Relaxed crystal structures

Ni4Os3 (I4/mmm), relaxed in r2SCAN:
{"group": "I4/mmm", "cell": {"a": 2.641, "c": 24.344}, "sites": [["Os", "2a", 0, 0, 0], ["Os", "4e", 0, 0, 0.2884], ["Ni", "4e", 0, 0, 0.1382], ["Ni", "4e", 0, 0, 0.4293]]}

Ni4Ru3 (I4/mmm), relaxed in r2SCAN:
{"group": "I4/mmm", "cell": {"a": 2.604, "c": 24.577}, "sites": [["Ru", "2a", 0, 0, 0], ["Ru", "4e", 0, 0, 0.2876], ["Ni", "4e", 0, 0, 0.1386], ["Ni", "4e", 0, 0, 0.4288]]}

Fe3Pt4 (I4/mmm), relaxed in r2SCAN:
{"group": "I4/mmm", "cell": {"a": 2.76, "c": 25.92}, "sites": [["Fe", "2a", 0, 0, 0], ["Fe", "4e", 0, 0, 0.2822], ["Pt", "4e", 0, 0, 0.1506], ["Pt", "4e", 0, 0, 0.431]]}

Fe3Pd4 (I4/mmm), relaxed in r2SCAN:
{"group": "I4/mmm", "cell": {"a": 2.881, "c": 23.608}, "sites": [["Fe", "2a", 0, 0, 0], ["Fe", "4e", 0, 0, 0.282], ["Pd", "4e", 0, 0, 0.1515], ["Pd", "4e", 0, 0, 0.4327]]}

Ru3Rh4 (I4/mmm), relaxed in r2SCAN:
{"group": "I4/mmm", "cell": {"a": 2.679, "c": 26.59}, "sites": [["Ru", "2a", 0, 0, 0], ["Ru", "4e", 0, 0, 0.285], ["Rh", "4e", 0, 0, 0.1441], ["Rh", "4e", 0, 0, 0.4299]]}
